Relaxed point defects in BaSiO3 (R-3m)

Each is one defect in a periodic cell, named by the atoms that it adds and removes. Nearby atoms may have rearranged, and its site needn't be the most stable one. Unless it was free, the lattice is the bulk crystal's, which may come from another functional.

Co in place of one Si atom (Ba18CoO54Si17, charge -3, atomic moments summing to 2 μB), loosely relaxed in r2SCAN:
90
Lattice="-2.7759 -8.0134 6.6555 -8.3278 1.6027 6.6555 -8.3278 -1.6027 -6.6555" pbc="T T T"
O -9.92 -2.515 -4.494
Ba -8.323 -1.602 -2.262
O -9.95 -3.91 -2.209
O -6.714 -3.903 -2.211
O -11.138 -1.857 -2.215
O -5.516 -1.85 -2.222
Si -11.182 -3.251 -0.971
Si -5.486 -3.247 -0.962
O -11.186 -4.946 -0.075
O -12.635 -2.419 -0.054
O -4.024 -2.405 -0.052
O -9.714 -7.217 -0.012
O -10.049 -2.602 0.016
O -6.623 -2.566 0.002
O -15.289 -2.383 0.049
Ba -8.333 -4.7 0.063
Ba -11.013 -0.063 0.067
Ba -5.642 -0.052 0.06
Co -8.338 -1.612 0.76
Si -11.122 -6.416 0.899
Si -13.898 -1.626 0.915
Si -2.757 -1.618 0.911
O -11.107 -7.778 2.135
O -12.292 -5.741 2.143
O -9.947 -5.726 2.124
O -6.712 -5.727 2.142
O -12.706 -0.943 2.127
O -3.944 -0.939 2.127
O -15.47 -5.734 2.176
O -13.884 -2.969 2.167
O -2.77 -2.967 2.163
O -15.059 -0.913 2.159
Ba -13.886 -8.029 2.381
Ba -8.322 -8.009 2.375
Ba -16.653 -3.192 2.396
Ba -11.049 -3.176 2.389
Ba -5.613 -3.169 2.382
O -8.33 -3.083 2.366
O -9.609 -0.871 2.358
O -7.048 -0.866 2.356
Si -8.326 -1.603 3.238
Si -16.656 -6.409 3.334
Si -11.106 -6.42 3.29
Si -5.542 -6.407 3.309
Si -13.884 -1.597 3.303
Si -2.771 -1.603 3.3
Ba -2.776 -4.822 4.247
Ba -13.881 -4.808 4.252
Ba -8.316 -4.791 4.29
Ba -11.082 0.001 4.278
Ba -5.572 0.005 4.279
O -12.296 -7.072 4.429
O -9.919 -7.06 4.425
O -15.472 -7.086 4.488
O -6.728 -7.093 4.472
O -4.377 -7.096 4.478
O -5.549 -5.06 4.488
O -16.647 -5.047 4.495
O -11.11 -5.036 4.478
O -12.687 -2.295 4.482
O -3.977 -2.297 4.473
O -9.507 -2.282 4.591
O -7.137 -2.276 4.582
O -8.325 -0.224 4.566
Si -16.634 -6.4 5.73
Si -5.563 -6.43 5.715
Si -11.12 -6.34 5.683
Si -8.318 -1.582 5.688
O -5.549 -8.002 6.647
O -11.091 -7.663 6.649
O -12.531 -5.531 6.61
O -9.643 -5.492 6.622
O -13.827 -3.281 6.615
O -16.656 -7.989 6.658
O -4.186 -5.656 6.652
O -15.285 -5.618 6.652
O -6.918 -5.629 6.663
Ba -11.064 -3.184 6.678
O -8.299 -3.19 6.723
Ba -5.585 -3.221 6.66
O -9.684 -0.78 6.709
Ba -8.321 1.601 6.651
Si -13.85 -4.791 7.56
Si -8.336 -4.786 7.59
O -13.868 -6.156 8.791
O -8.329 -6.151 8.81
O -12.686 -4.121 8.828
O -9.501 -4.116 8.846
Ba -11.1 -6.484 9.033
O -9.497 -5.482 11.146

Co in place of one Si atom (Ba18CoO54Si17, charge -2, atomic moments summing to 3 μB), loosely relaxed in r2SCAN:
90
Lattice="-2.7759 -8.0134 6.6555 -8.3278 1.6027 6.6555 -8.3278 -1.6027 -6.6555" pbc="T T T"
O -9.923 -2.516 -4.496
Ba -8.328 -1.602 -2.332
O -9.949 -3.91 -2.209
O -6.715 -3.904 -2.207
O -11.136 -1.854 -2.213
O -5.519 -1.849 -2.214
Si -11.158 -3.239 -0.972
Si -5.509 -3.233 -0.964
O -11.164 -4.91 -0.057
O -9.714 -7.217 -0.014
Ba -8.339 -4.758 0.031
O -9.973 -2.558 -0.024
O -6.706 -2.527 -0.036
O -15.282 -2.391 0.048
O -12.595 -2.415 -0.037
O -4.072 -2.402 -0.039
Ba -11.058 -0.038 0.029
Ba -5.589 -0.016 0.023
Si -11.118 -6.413 0.903
Si -13.89 -1.622 0.92
Co -8.319 -1.608 0.878
Si -2.765 -1.617 0.916
O -11.107 -7.775 2.139
O -12.287 -5.736 2.14
O -9.939 -5.725 2.127
O -6.717 -5.729 2.144
O -12.701 -0.937 2.134
O -3.949 -0.932 2.129
O -15.474 -5.735 2.173
O -13.877 -2.968 2.163
O -2.78 -2.966 2.158
O -15.056 -0.915 2.16
O -9.58 -0.879 2.344
Ba -13.885 -8.021 2.386
Ba -8.326 -8.009 2.375
Ba -16.659 -3.199 2.399
Ba -11.062 -3.187 2.385
Ba -5.592 -3.179 2.381
O -8.323 -3.057 2.358
O -7.063 -0.878 2.36
Si -16.656 -6.412 3.332
Si -11.104 -6.413 3.292
Si -5.543 -6.409 3.309
Si -13.878 -1.602 3.306
Si -8.321 -1.601 3.319
Si -2.777 -1.603 3.301
Ba -13.882 -4.812 4.248
Ba -2.777 -4.82 4.245
Ba -8.32 -4.799 4.292
Ba -11.082 0 4.279
Ba -5.561 0.007 4.288
O -12.294 -7.07 4.433
O -9.917 -7.063 4.432
O -15.474 -7.089 4.489
O -6.726 -7.092 4.476
O -4.376 -7.095 4.478
O -16.652 -5.05 4.495
O -5.549 -5.058 4.484
O -11.108 -5.037 4.476
O -12.689 -2.291 4.482
O -3.972 -2.294 4.474
O -9.506 -2.282 4.583
O -7.141 -2.279 4.586
O -8.326 -0.231 4.575
Si -16.643 -6.407 5.723
Si -11.113 -6.362 5.681
Si -5.554 -6.421 5.71
Si -8.323 -1.59 5.725
O -5.549 -8.005 6.646
O -11.093 -7.741 6.614
O -12.522 -5.551 6.617
O -4.179 -5.643 6.648
O -9.662 -5.524 6.631
O -13.845 -3.26 6.623
O -16.655 -7.995 6.657
O -15.282 -5.616 6.65
O -6.922 -5.623 6.66
Ba -11.073 -3.188 6.671
O -8.31 -3.191 6.716
Ba -5.578 -3.219 6.659
O -9.697 -0.787 6.702
Ba -8.32 1.599 6.652
Si -13.856 -4.796 7.566
Si -8.338 -4.789 7.592
O -13.872 -6.16 8.795
O -8.329 -6.157 8.81
O -12.69 -4.123 8.82
O -9.505 -4.125 8.84
Ba -11.101 -6.462 9.037
O -9.501 -5.486 11.145

Co in place of one Si atom (Ba18CoO54Si17, atomic moments summing to 1 μB), loosely relaxed in r2SCAN:
90
Lattice="-2.7759 -8.0134 6.6555 -8.3278 1.6027 6.6555 -8.3278 -1.6027 -6.6555" pbc="T T T"
O -9.932 -2.522 -4.498
Ba -8.334 -1.602 -2.347
O -9.942 -3.896 -2.185
O -6.723 -3.892 -2.179
O -11.123 -1.848 -2.187
O -5.541 -1.848 -2.178
Si -11.132 -3.222 -0.952
Si -5.529 -3.224 -0.948
Ba -11.104 -9.611 0.008
O -9.716 -7.212 -0.004
O -11.143 -4.865 -0.027
Ba -8.34 -4.789 -0.019
O -9.881 -2.497 0.001
O -6.811 -2.461 -0.006
O -12.561 -2.406 -0.024
O -4.117 -2.403 -0.022
Ba -11.092 -0.016 -0.016
Ba -5.563 -0.004 -0.007
O -2.78 -0.004 -0.011
Si -11.113 -6.408 0.925
Si -13.883 -1.609 0.933
Si -2.778 -1.604 0.931
Co -8.317 -1.597 0.978
O -3.962 -0.928 2.149
O -11.103 -7.766 2.154
O -15.483 -5.737 2.161
O -12.285 -5.731 2.158
O -9.93 -5.719 2.153
O -6.728 -5.727 2.152
O -13.88 -2.963 2.163
O -8.318 -2.957 2.22
O -2.78 -2.962 2.157
O -15.053 -0.92 2.161
O -12.695 -0.928 2.155
O -9.498 -0.916 2.216
O -7.136 -0.913 2.24
Ba -13.883 -8.016 2.387
Ba -8.33 -8.012 2.382
Ba -16.659 -3.203 2.406
Ba -11.116 -3.212 2.376
Ba -5.536 -3.213 2.388
Si -11.105 -6.41 3.315
Si -5.554 -6.411 3.319
Si -13.88 -1.601 3.319
Si -2.779 -1.601 3.316
Si -8.315 -1.593 3.39
Ba -13.886 -4.811 4.253
Ba -8.324 -4.821 4.277
Ba -2.778 -4.812 4.261
Ba -11.114 0.011 4.272
Ba -5.54 0.013 4.279
O -15.479 -7.09 4.491
O -12.287 -7.079 4.472
O -9.925 -7.076 4.475
O -6.734 -7.093 4.484
O -4.38 -7.094 4.484
O -16.656 -5.052 4.492
O -5.556 -5.055 4.487
O -11.105 -5.044 4.488
O -12.697 -2.285 4.488
O -9.503 -2.279 4.506
O -7.147 -2.278 4.52
O -3.965 -2.285 4.484
O -8.327 -0.236 4.517
Si -16.655 -6.406 5.718
Si -11.112 -6.381 5.706
Si -5.551 -6.414 5.712
Si -8.327 -1.595 5.759
O -11.091 -7.863 6.649
O -12.505 -5.581 6.64
O -9.688 -5.563 6.639
O -6.943 -5.614 6.65
O -13.865 -3.226 6.642
O -16.656 -8.011 6.653
O -15.275 -5.611 6.65
O -4.179 -5.629 6.655
Ba -11.095 -3.199 6.662
O -8.326 -3.19 6.671
Ba -5.565 -3.215 6.66
O -9.706 -0.8 6.665
O -6.959 -0.798 6.672
Si -13.876 -4.804 7.58
Si -8.335 -4.807 7.595
O -13.877 -6.166 8.807
O -8.335 -6.17 8.816
O -12.701 -4.126 8.819
O -9.507 -4.127 8.824
Ba -11.104 -6.392 9.044
Si -8.33 -4.809 9.984
O -9.505 -5.488 11.146

Co in place of one Si atom (Ba18CoO54Si17, charge +3, atomic moments summing to 1.8 μB), loosely relaxed in r2SCAN:
90
Lattice="-2.7759 -8.0134 6.6555 -8.3278 1.6027 6.6555 -8.3278 -1.6027 -6.6555" pbc="T T T"
O -9.933 -2.523 -4.488
Ba -8.327 -1.599 -2.346
O -9.95 -3.888 -2.176
O -6.709 -3.884 -2.194
O -11.126 -1.858 -2.177
O -5.538 -1.862 -2.192
Si -11.142 -3.227 -0.93
Si -5.514 -3.231 -0.922
Ba -11.106 -9.609 0
O -9.708 -7.212 -0.01
O -11.129 -4.844 -0.021
Ba -8.329 -4.788 -0.013
O -9.839 -2.47 -0.014
O -6.789 -2.49 -0.02
O -15.269 -2.401 0.017
O -12.542 -2.405 -0.017
O -4.108 -2.409 -0.029
O -13.877 -0.004 -0.003
Ba -11.083 -0.006 -0.007
Ba -5.573 -0.016 -0.006
O -2.78 -0.002 -0.009
Si -11.106 -6.414 0.908
Si -13.882 -1.607 0.91
Si -2.768 -1.602 0.917
Co -8.338 -1.599 0.974
O -9.932 -5.727 2.15
O -6.713 -5.725 2.146
O -3.952 -0.931 2.149
O -11.092 -7.764 2.152
O -15.48 -5.747 2.17
O -12.269 -5.737 2.154
O -13.872 -2.952 2.165
O -8.333 -2.96 2.211
O -2.771 -2.952 2.164
O -15.038 -0.923 2.163
O -12.7 -0.935 2.158
O -9.514 -0.923 2.228
O -7.157 -0.923 2.201
Ba -13.879 -8.019 2.387
Ba -8.331 -8.01 2.385
Ba -16.664 -3.204 2.403
Ba -11.1 -3.212 2.385
Ba -5.558 -3.203 2.386
Si -11.099 -6.414 3.313
Si -5.552 -6.407 3.318
Si -13.872 -1.603 3.316
Si -2.784 -1.599 3.319
Si -8.341 -1.601 3.384
Ba -13.877 -4.818 4.25
Ba -8.319 -4.811 4.277
Ba -2.777 -4.812 4.256
Ba -11.094 0.015 4.276
Ba -5.551 0.004 4.268
O -15.49 -7.094 4.492
O -12.278 -7.078 4.467
O -9.932 -7.079 4.473
O -6.728 -7.089 4.48
O -4.387 -7.089 4.482
O -16.659 -5.062 4.488
O -11.105 -5.055 4.484
O -5.561 -5.062 4.487
O -12.702 -2.284 4.479
O -9.505 -2.283 4.523
O -7.157 -2.278 4.509
O -3.964 -2.282 4.484
O -8.33 -0.245 4.514
Si -16.655 -6.409 5.733
Si -11.109 -6.375 5.725
Si -5.553 -6.416 5.727
Si -8.328 -1.599 5.763
O -11.108 -7.867 6.639
O -15.274 -5.612 6.648
O -12.503 -5.577 6.638
O -9.687 -5.571 6.64
O -4.17 -5.621 6.649
O -13.852 -3.235 6.629
O -6.942 -5.619 6.652
Ba -11.08 -3.2 6.665
O -8.312 -3.195 6.678
Ba -5.562 -3.22 6.656
O -9.696 -0.797 6.677
Si -13.865 -4.801 7.561
Si -8.325 -4.807 7.577
O -13.87 -6.153 8.805
O -8.331 -6.164 8.818
O -12.702 -4.127 8.822
O -9.49 -4.13 8.826
Ba -11.108 -6.412 9.039
Si -8.33 -4.814 9.984
O -9.498 -5.488 11.144
